Relaxed point defects in KBa7Ta4Hf4O24 (P-43m)

Each is one defect in a periodic cell, named by the atoms that it adds and removes. Nearby atoms may have rearranged, and its site needn't be the most stable one. Unless it was free, the lattice is the bulk crystal's, which may come from another functional.

One O vacancy (Ba14Hf8K2O47Ta8), relaxed in r2SCAN:
79
Lattice="8.2465 8.2465 0 8.2465 0 8.2465 -16.493 -16.493 -16.493" pbc="T T T"
O -14.4 -14.4 -16.457
Ba -12.371 -12.371 -16.485
K -8.248 -8.248 -16.488
O -10.328 -10.328 -16.445
O -12.414 -14.431 -14.408
O -10.311 -12.336 -14.426
Ta -10.301 -10.301 -14.431
O -8.288 -10.331 -14.406
O -6.169 -8.193 -14.382
Ta -6.198 -6.198 -14.438
Ba -8.25 -12.37 -12.362
O -10.312 -10.312 -12.399
Ba -8.249 -8.249 -12.356
Ba -4.121 -8.243 -12.359
Ba -4.129 -4.129 -12.361
O -10.302 -14.43 -12.327
O -6.183 -10.314 -12.326
O -8.289 -14.411 -10.318
O -6.182 -12.331 -10.307
O -8.206 -10.33 -10.318
Ta -6.194 -10.303 -10.294
O -4.16 -10.31 -10.3
O -6.167 -8.277 -10.332
O -2.08 -8.205 -10.318
Hf -6.201 -6.201 -10.262
O -4.097 -6.184 -10.313
Ta -2.05 -6.194 -10.292
O -2.064 -4.16 -10.299
Hf -2.05 -2.05 -10.289
O -6.166 -10.328 -8.281
O -2.08 -6.166 -8.279
Ba -4.121 -8.249 -8.238
O -6.16 -6.16 -8.203
Ba -4.122 -4.122 -8.239
Ba 0.001 -4.124 -8.241
O -2.082 -2.082 -8.198
K -0.003 -0.003 -8.237
O -4.089 -10.311 -6.179
O -2.084 -8.288 -6.16
O -4.156 -6.182 -6.177
Hf -2.052 -6.199 -6.188
O 2.062 -4.168 -6.161
O -2.063 -4.089 -6.178
Ta -2.053 -2.053 -6.186
O -0.042 -2.082 -6.16
Hf 2.048 -2.049 -6.19
O 2.082 0.04 -6.162
Ta 2.053 2.053 -6.175
O 0.054 -6.169 -6.135
O -2.064 -2.064 -4.153
O 2.063 2.063 -4.153
O -2.068 -6.183 -4.08
Ba 0.004 -4.121 -4.113
O 2.063 -2.056 -4.08
Ba -0.002 -0.002 -4.116
Ba 4.123 -0.003 -4.116
Ba 4.126 4.126 -4.116
O -0.031 -6.167 -2.086
O 2.063 -4.097 -2.066
O 0.042 -2.08 -2.071
O 4.086 -2.064 -2.052
O 2.082 -0.042 -2.072
O 6.163 0.041 -2.071
O 4.162 2.064 -2.061
O 6.183 4.087 -2.053
Ta 2.052 -2.05 -2.045
Hf 2.05 2.05 -2.049
Ta 6.19 2.052 -2.047
Hf 6.197 6.197 -2.043
O 2.08 -2.08 -0.032
Ba 4.122 0.001 0.006
O 6.165 2.081 -0.035
Ba 8.244 4.125 0.009
O 4.157 -2.063 2.068
O 6.165 -0.042 2.086
Hf 6.198 2.048 2.057
O 8.286 2.082 2.084
O 10.311 4.091 2.07
Hf 10.294 6.195 2.059
